Relaxed structures: F-43m InP(100) on C2/m Ga2O3(100)

2 cells of InP(100) on 2 of Ga2O3(100), with [001] along [001]; the film is strained by +3.3% and −1.3% in the plane and −1.1% along its normal. The learned potential PET-MAD placed the film on the substrate, for up to three pairs of terminations. DFT then relaxed up to 6 Å on each side of the interface, with the rest of the substrate held and the rest of the film rigid, and the same atoms of each slab alone.

The interface (32 Ga, 16 In, 48 O and 16 P atoms), relaxed in r2SCAN+rVV10:
112
Lattice="0 5.807 0 -6.0793 0 0 0 0 60.48" pbc="T T F"
O -4.562 1.219 7.586
O -1.522 1.219 7.586
O -4.56 4.522 7.604
O -1.52 4.522 7.604
Ga -3.042 5.777 7.863
Ga -0.002 5.777 7.863
Ga -4.56 2.866 8.464
Ga -1.52 2.866 8.464
O -3.04 2.854 9.525
O 0 2.854 9.525
O -3.04 5.8 9.754
O 0 5.8 9.754
Ga -4.559 5.769 10.768
Ga -1.52 5.769 10.768
Ga -3.042 2.958 11.474
Ga -0.002 2.958 11.474
O -4.561 4.153 11.609
O -1.522 4.153 11.609
O -4.561 1.573 11.678
O -1.521 1.573 11.678
O -3.04 2.749 13.498
O 0 2.749 13.498
O -3.04 0.141 13.586
O 0 0.141 13.586
Ga -4.559 1.353 13.665
Ga -1.52 1.353 13.665
Ga -3.04 4.341 14.473
Ga 0 4.341 14.473
O -4.559 4.299 15.512
O -1.52 4.299 15.512
O -4.559 1.485 15.596
O -1.52 1.485 15.596
Ga -3.04 1.442 16.635
Ga 0 1.442 16.635
Ga -4.559 4.431 17.442
Ga -1.52 4.431 17.442
O -3.04 5.643 17.522
O 0 5.643 17.522
O -3.04 3.035 17.61
O 0 3.035 17.61
O -4.559 4.206 19.439
O -1.52 4.206 19.439
O -4.559 1.599 19.527
O -1.52 1.599 19.527
Ga -3.04 2.811 19.607
Ga 0 2.811 19.607
Ga -4.559 5.799 20.415
Ga -1.52 5.799 20.415
O -3.04 2.943 21.537
O 0 2.943 21.537
O -3.04 5.756 21.453
O 0 5.756 21.453
Ga -4.559 2.9 22.576
Ga -1.52 2.9 22.576
Ga -3.04 0.081 23.384
Ga 0 0.081 23.384
O -4.559 1.293 23.464
O -1.52 1.293 23.464
O -4.559 4.492 23.552
O -1.52 4.492 23.552
O -3.031 5.667 25.378
O -0.01 5.663 25.372
O -3.029 3.065 25.46
O -0.011 3.072 25.466
Ga -4.556 4.264 25.542
Ga -1.524 4.28 25.551
Ga -3.006 1.46 26.337
Ga -0.038 1.454 26.317
O -4.571 1.416 27.289
O -1.512 1.419 27.412
O -4.555 4.39 27.469
O -1.524 4.405 27.501
Ga -6.069 4.322 28.491
Ga -3.051 4.423 28.545
Ga -4.531 1.52 29.148
Ga -1.57 1.514 29.412
O -6.058 2.7 29.412
O -3.064 2.768 29.358
O -6.024 0.111 29.512
O -3.095 0.226 29.459
In -5.948 5.473 31.702
P -1.568 1.359 32.109
P -4.257 3.825 32.166
In -2.989 5.53 33.624
In -5.984 2.665 33.685
P -4.484 1.176 35.127
P -1.45 4.115 35.121
In -2.965 2.643 36.579
In -6.004 5.547 36.579
P -1.445 1.192 38.035
P -4.484 4.095 38.035
In -6.004 2.643 39.491
In -2.965 5.547 39.491
P -4.484 1.192 40.947
P -1.445 4.095 40.947
In -2.965 2.643 42.403
In -6.004 5.547 42.403
P -1.445 1.192 43.859
P -4.484 4.095 43.859
In -6.004 2.643 45.315
In -2.965 5.547 45.315
P -4.484 1.192 46.771
P -1.445 4.095 46.771
In -2.965 2.643 48.227
In -6.004 5.547 48.227
P -1.441 1.204 49.675
P -4.487 4.085 49.674
In -2.964 5.548 51.124
In -6.002 2.646 51.171
P -4.662 0.986 52.687
P -1.25 4.317 52.688
In -2.954 2.65 52.882

The strained slab of F-43m InP(100) alone (16 In and 16 P atoms), relaxed in r2SCAN+rVV10:
32
Lattice="0 5.807 0 -6.0793 0 0 0 0 34.56" pbc="T T F"
In -6.019 5.546 6.736
P -1.641 1.401 6.978
P -4.318 3.885 6.977
In -6.019 2.643 8.549
In -2.979 5.546 8.503
P -4.495 1.18 9.999
P -1.466 4.103 9.998
In -2.98 2.641 11.452
In -6.02 5.545 11.452
P -1.46 1.189 12.908
P -4.5 4.093 12.908
In -6.02 2.641 14.364
In -2.98 5.545 14.364
P -4.5 1.189 15.82
P -1.46 4.093 15.82
In -2.98 2.641 17.276
In -6.02 5.545 17.276
P -1.46 1.189 18.732
P -4.5 4.093 18.732
In -6.02 2.641 20.188
In -2.98 5.545 20.188
P -4.5 1.189 21.644
P -1.46 4.093 21.644
In -2.98 2.641 23.1
In -6.02 5.545 23.1
P -1.456 1.202 24.548
P -4.502 4.083 24.547
In -6.017 2.643 26.044
In -2.979 5.546 25.997
P -4.677 0.984 27.56
P -1.265 4.314 27.562
In -2.969 2.647 27.756

The interface (32 Ga, 16 In, 48 O and 16 P atoms), relaxed in r2SCAN+rVV10:
112
Lattice="0 5.807 0 -6.0793 0 0 0 0 60.48" pbc="T T F"
O -4.562 1.219 6.767
O -1.522 1.219 6.767
O -4.56 4.522 6.785
O -1.52 4.522 6.785
Ga -3.042 5.777 7.044
Ga -0.002 5.777 7.044
Ga -4.56 2.866 7.645
Ga -1.52 2.866 7.645
O -3.04 2.854 8.707
O 0 2.854 8.707
O -3.04 5.8 8.935
O 0 5.8 8.935
Ga -4.559 5.769 9.949
Ga -1.52 5.769 9.949
Ga -3.042 2.958 10.655
Ga -0.002 2.958 10.655
O -4.561 4.153 10.79
O -1.522 4.153 10.79
O -4.561 1.573 10.86
O -1.521 1.573 10.86
O -3.04 2.749 12.679
O 0 2.749 12.679
O -3.04 0.141 12.767
O 0 0.141 12.767
Ga -4.559 1.353 12.847
Ga -1.52 1.353 12.847
Ga -3.04 4.341 13.654
Ga 0 4.341 13.654
O -4.559 4.299 14.693
O -1.52 4.299 14.693
O -4.559 1.485 14.777
O -1.52 1.485 14.777
Ga -3.04 1.442 15.816
Ga 0 1.442 15.816
Ga -4.559 4.431 16.624
Ga -1.52 4.431 16.624
O -3.04 5.643 16.703
O 0 5.643 16.703
O -3.04 3.035 16.791
O 0 3.035 16.791
O -4.559 4.206 18.62
O -1.52 4.206 18.62
O -4.559 1.599 18.708
O -1.52 1.599 18.708
Ga -3.04 2.811 18.788
Ga 0 2.811 18.788
Ga -4.559 5.799 19.596
Ga -1.52 5.799 19.596
O -3.04 5.756 20.635
O 0 5.756 20.635
O -3.04 2.943 20.718
O 0 2.943 20.718
Ga -4.559 2.9 21.757
Ga -1.52 2.9 21.757
Ga -3.04 0.081 22.565
Ga 0 0.081 22.565
O -4.559 1.293 22.645
O -1.52 1.293 22.645
O -4.559 4.492 22.733
O -1.52 4.492 22.733
O -6.065 3.058 24.648
O -6.068 5.669 24.561
O -3.054 5.668 24.554
O -3.055 3.067 24.658
Ga -4.562 4.28 24.731
Ga -1.516 4.257 24.713
Ga -3.087 1.45 25.523
Ga -6.055 1.454 25.537
O -1.539 1.42 26.496
O -4.564 1.423 26.626
O -1.508 4.402 26.621
O -4.55 4.424 26.687
Ga -3.008 4.246 27.647
Ga -0.015 4.469 27.703
Ga -1.496 1.506 28.376
O -3.011 2.652 28.531
O -0.082 0.26 28.593
Ga -4.703 1.612 28.639
O -0.057 2.849 28.594
O -2.716 5.669 28.829
P -3.572 0.327 30.272
In -5.244 4.248 31.493
In -1.681 1.889 31.568
P -0.386 0.166 32.986
P -3.462 3.084 32.983
In -4.933 1.6 34.447
In -1.931 4.543 34.438
P -3.436 0.164 35.91
P -0.396 3.067 35.91
In -1.916 1.615 37.366
In -4.955 4.519 37.366
P -0.396 0.164 38.822
P -3.436 3.067 38.822
In -4.955 1.615 40.278
In -1.916 4.519 40.278
P -3.436 0.164 41.734
P -0.396 3.067 41.734
In -1.916 1.615 43.19
In -4.955 4.519 43.19
P -0.396 0.164 44.646
P -3.436 3.067 44.646
In -4.955 1.615 46.102
In -1.916 4.519 46.102
P -3.436 0.164 47.558
P -0.396 3.067 47.558
In -1.94 1.604 49.012
In -4.936 4.535 49.008
P -0.387 0.172 50.471
P -3.435 3.075 50.513
In -5.297 1.968 51.875
In -1.559 4.187 51.87
P -0.431 3.037 53.691

The strained slab of F-43m InP(100) alone (16 In and 16 P atoms), relaxed in r2SCAN+rVV10:
32
Lattice="0 5.807 0 -6.0793 0 0 0 0 38.4" pbc="T T F"
P -3.484 0.289 7.231
In -2.239 1.31 9.042
In -4.565 4.902 9.04
P -0.371 0.198 10.418
P -3.403 3.113 10.467
In -4.953 1.67 11.913
In -1.877 4.561 11.923
P -3.416 0.21 13.376
P -0.376 3.114 13.376
In -1.896 1.662 14.832
In -4.936 4.565 14.832
P -0.376 0.21 16.288
P -3.416 3.114 16.288
In -4.936 1.662 17.744
In -1.896 4.565 17.744
P -3.416 0.21 19.2
P -0.376 3.114 19.2
In -1.896 1.662 20.656
In -4.936 4.565 20.656
P -0.376 0.21 22.112
P -3.416 3.114 22.112
In -4.936 1.662 23.568
In -1.896 4.565 23.568
P -3.416 0.21 25.024
P -0.376 3.114 25.024
In -1.92 1.651 26.479
In -4.916 4.582 26.474
P -0.368 0.218 27.938
P -3.415 3.122 27.98
In -5.277 2.015 29.341
In -1.54 4.234 29.337
P -0.411 3.083 31.158
